Relaxed structures: Fm-3m Pt(100) on Pnma NiGe(001)

7 cells of Pt(100) on 3 of NiGe(001), with [01-3] along [1-10]; the film is strained by +3.6% and −2.7% in the plane and −0.8% along its normal. The learned potential PET-MAD placed the film on the substrate, for up to three pairs of terminations. DFT then relaxed up to 6 Å on each side of the interface, with the rest of the substrate held and the rest of the film rigid, and the same atoms of each slab alone.

The strained slab of Fm-3m Pt(100) alone (Pt42), relaxed in r2SCAN+rVV10:
42
Lattice="3.4257 5.3152 0 -6.8514 5.3152 0 0 0 23.04" pbc="T T F"
Pt -1.729 1.918 6.74
Pt 0.717 3.437 6.74
Pt -3.198 4.196 6.74
Pt 3.164 4.955 6.74
Pt -0.752 5.714 6.74
Pt -4.666 6.474 6.74
Pt -2.219 7.993 6.74
Pt 0.227 1.538 8.631
Pt -1.241 3.816 8.631
Pt -5.156 4.576 8.631
Pt 1.206 5.335 8.631
Pt -2.709 6.094 8.631
Pt -0.262 7.613 8.631
Pt -4.177 8.372 8.631
Pt -1.731 1.918 10.558
Pt 0.716 3.436 10.558
Pt -3.199 4.196 10.558
Pt 3.163 4.955 10.558
Pt -0.752 5.714 10.558
Pt -4.667 6.474 10.558
Pt -2.22 7.992 10.558
Pt 0.227 1.538 12.489
Pt -1.241 3.816 12.489
Pt -5.157 4.575 12.489
Pt 1.206 5.335 12.489
Pt -2.709 6.094 12.489
Pt -0.263 7.613 12.489
Pt -4.178 8.372 12.489
Pt -1.729 1.918 14.432
Pt 0.718 3.437 14.432
Pt -3.198 4.196 14.432
Pt 3.165 4.955 14.432
Pt -0.751 5.715 14.432
Pt -4.666 6.474 14.432
Pt -2.219 7.993 14.432
Pt 0.228 1.54 16.329
Pt -1.24 3.817 16.329
Pt -5.156 4.577 16.329
Pt 1.206 5.336 16.329
Pt -2.709 6.095 16.329
Pt -0.262 7.614 16.329
Pt -4.177 8.373 16.329
